Relaxed surfaces of NiRhAs (P4/nmm)

Miller indices refer to the conventional cell with roughly a = 3.6 Å, c = 6.2 Å. A slab's termination, or an adsorbate's site, needn't be the most stable one. Unless it was free, the lattice is the bulk crystal's, which may come from another functional.

A (111) slab (10 As, 10 Ni and 10 Rh atoms), relaxed in r2SCAN+rVV10:
30
Lattice="5.0509 0 0 2.5255 6.595 0 0 0 24.8342" pbc="T T F"
As 2.525 6.525 7.223
Rh 2.525 0.512 7.595
Ni 3.819 4.675 7.762
Ni 6.282 4.675 7.762
Rh 5.051 2.129 8.182
As 2.525 2.812 8.193
As 5.051 5.593 9.51
Rh 2.525 6.197 9.8
Ni 3.772 3.682 10.064
Ni 6.33 3.682 10.064
Rh 2.525 1.2 10.443
As 5.051 1.804 10.654
As 2.525 4.611 11.843
Rh 5.051 5.247 12.073
Ni 1.253 2.727 12.417
Ni 3.798 2.727 12.417
Rh 5.051 0.206 12.761
As 2.525 0.842 12.991
As 5.051 3.649 14.18
Rh 2.525 4.253 14.392
Ni 1.279 1.771 14.77
Ni 3.772 1.771 14.77
Rh 5.051 5.851 15.034
As 2.525 6.455 15.324
As 2.525 2.641 16.642
Rh 5.051 3.325 16.652
Ni 1.231 0.778 17.072
Ni 3.819 0.778 17.072
Rh 2.525 4.941 17.239
As 5.051 5.524 17.611

A (110) slab (20 As, 20 Ni and 20 Rh atoms), relaxed in r2SCAN+rVV10:
60
Lattice="5.0509 0 0 0 12.1846 0 0 0 26.9673" pbc="T T F"
Ni 1.263 0 7.311
Ni 3.788 0 7.311
As 0 1.537 8.396
As 2.525 4.511 8.4
As 0 7.674 8.4
As 2.525 10.647 8.396
Rh 2.525 2.134 8.506
Rh 0 10.051 8.506
Rh 0 3.876 8.6
Rh 2.525 8.308 8.6
Ni 1.263 6.092 9.571
Ni 3.788 6.092 9.571
Ni 1.263 0 9.753
Ni 3.788 0 9.753
Rh 2.525 3.913 10.934
As 0 4.587 10.915
As 2.525 7.598 10.915
Rh 0 8.271 10.934
As 2.525 1.539 10.978
Rh 0 2.192 10.997
Rh 2.525 9.993 10.997
As 0 10.645 10.978
Ni 1.263 6.092 12.186
Ni 3.788 6.092 12.186
Ni 1.263 0 12.257
Ni 3.788 0 12.257
As 0 1.527 13.499
Rh 2.525 2.201 13.498
Rh 0 3.891 13.47
As 2.525 4.565 13.469
As 0 7.619 13.469
Rh 2.525 8.294 13.47
Rh 0 9.983 13.498
As 2.525 10.658 13.499
Ni 1.263 6.092 14.71
Ni 3.788 6.092 14.71
Ni 1.263 0 14.782
Ni 3.788 0 14.782
Rh 0 2.179 16.033
Rh 2.525 3.9 15.97
As 0 4.553 15.99
As 2.525 7.632 15.99
Rh 0 8.284 15.97
Rh 2.525 10.005 16.033
As 2.525 1.505 16.052
As 0 10.679 16.052
Ni 1.263 6.092 17.214
Ni 3.788 6.092 17.214
Ni 1.263 0 17.397
Ni 3.788 0 17.397
Rh 2.525 2.216 18.367
Rh 0 9.968 18.367
Rh 0 3.958 18.462
Rh 2.525 8.226 18.462
As 0 1.582 18.567
As 2.525 4.555 18.572
As 0 7.63 18.572
As 2.525 10.603 18.567
Ni 1.263 6.092 19.656
Ni 3.788 6.092 19.656

A (211) slab (14 As, 14 Ni and 14 Rh atoms), relaxed in r2SCAN+rVV10:
42
Lattice="7.062 0 0 3.6126 7.1225 0 0 0 25.1525" pbc="T T F"
As 3.636 6.01 7.283
Ni 8.574 5.167 7.716
Rh 5.655 5 8.046
Rh 1.395 0.665 8.304
Ni 5.724 0.367 8.364
As 1.707 3.072 8.595
As 7.168 6.787 8.614
Ni 6.589 2.51 9.07
Rh 3.786 2.104 9.397
Rh 3.257 5.097 9.673
Ni 7.563 4.691 9.888
As 5.296 4.011 10.218
As 7.032 0.481 10.283
Ni 8.405 6.92 10.632
Rh 5.643 6.564 10.926
Rh 1.435 2.411 11.197
Ni 5.713 2.02 11.424
As 3.479 1.368 11.788
As 8.828 4.92 11.818
Ni 6.584 4.254 12.173
Rh 3.817 3.886 12.397
Rh 10.307 6.859 12.755
Ni 7.54 6.492 12.98
As 5.296 5.826 13.335
As 7.033 2.255 13.364
Ni 4.799 1.603 13.728
Rh 2.014 1.212 13.955
Rh 8.481 4.182 14.226
Ni 5.719 3.826 14.52
As 3.479 3.142 14.87
As 8.828 6.735 14.935
Ni 6.561 6.055 15.264
Rh 3.805 5.649 15.48
Rh 6.725 1.519 15.756
Ni 3.922 1.114 16.083
As 6.956 3.959 16.539
As 1.743 0.552 16.558
Rh 2.054 2.958 16.849
Ni 4.788 3.256 16.789
Rh 8.469 5.745 17.106
Ni 5.55 5.579 17.437
As 3.426 4.736 17.87

A (112) slab (12 As, 12 Ni and 12 Rh atoms), relaxed in r2SCAN+rVV10:
36
Lattice="5.0509 0 0 0 7.9138 0 0 0 24.9277" pbc="T T F"
Rh 0 0.621 7.449
As 2.525 1.107 7.526
As 2.525 4.964 7.548
Ni 1.24 3.038 7.622
Ni 3.811 3.038 7.622
Rh 0 5.43 8.121
Rh 2.525 6.939 8.937
As 0 7.346 9.504
Ni 1.278 1.479 9.589
Ni 3.773 1.479 9.589
As 0 3.441 9.554
Rh 2.525 4.044 9.94
Rh 0 5.24 11.127
As 2.525 1.834 11.496
As 2.525 5.786 11.501
Ni 1.258 7.732 11.452
Ni 3.793 7.732 11.452
Rh 0 2.329 11.953
Rh 2.525 3.682 12.975
As 0 0.225 13.427
As 0 4.177 13.432
Ni 1.268 6.192 13.476
Ni 3.783 6.192 13.476
Rh 2.525 0.771 13.8
Rh 0 1.967 14.988
Ni 1.248 4.532 15.339
Ni 3.803 4.532 15.339
As 2.525 2.57 15.374
As 2.525 6.578 15.424
Rh 0 6.985 15.99
Rh 2.525 0.581 16.806
Ni 1.285 2.973 17.306
Ni 3.766 2.973 17.306
As 0 1.046 17.379
As 0 4.904 17.402
Rh 2.525 5.39 17.479

A (110) slab (20 As, 20 Ni and 20 Rh atoms), relaxed in r2SCAN+rVV10:
60
Lattice="5.0509 0 0 0 12.1846 0 0 0 26.9673" pbc="T T F"
As 2.525 1.501 7.256
As 0 4.591 7.256
Rh 0 2.208 7.414
Rh 2.525 3.884 7.414
Ni 1.234 0.008 8.457
Ni 3.817 0.008 8.457
Ni 1.291 6.084 8.457
Ni 3.76 6.084 8.457
As 0 7.651 9.558
As 2.525 10.626 9.558
As 0 1.514 9.741
As 2.525 4.578 9.741
Rh 2.525 2.196 9.767
Rh 0 3.896 9.767
Rh 2.525 8.249 9.751
Rh 0 10.028 9.751
Ni 1.249 6.111 10.963
Ni 3.802 6.111 10.963
Ni 1.276 12.166 10.963
Ni 3.775 12.166 10.963
As 2.525 1.52 12.244
As 0 4.572 12.244
As 2.525 7.634 12.193
Rh 0 8.271 12.189
Rh 2.525 10.005 12.189
As 0 10.643 12.193
Rh 0 2.202 12.265
Rh 2.525 3.89 12.265
Ni 1.255 0 13.484
Ni 3.796 0 13.484
Ni 1.271 6.092 13.484
Ni 3.78 6.092 13.484
As 0 7.612 14.723
Rh 2.525 8.294 14.703
Rh 0 9.983 14.703
As 2.525 10.664 14.723
As 0 1.542 14.775
Rh 2.525 2.179 14.778
Rh 0 3.913 14.778
As 2.525 4.55 14.775
Ni 1.276 0.019 16.005
Ni 3.775 0.019 16.005
Ni 1.249 6.074 16.005
Ni 3.802 6.074 16.005
Rh 0 2.157 17.216
Rh 2.525 3.936 17.216
As 2.525 7.606 17.226
Rh 0 8.288 17.201
Rh 2.525 9.989 17.201
As 0 10.67 17.226
As 2.525 1.559 17.409
As 0 4.534 17.409
Ni 1.291 6.1 18.51
Ni 3.76 6.1 18.51
Ni 1.234 12.177 18.51
Ni 3.817 12.177 18.51
Rh 2.525 8.3 19.554
Rh 0 9.977 19.554
As 0 7.593 19.712
As 2.525 10.684 19.712
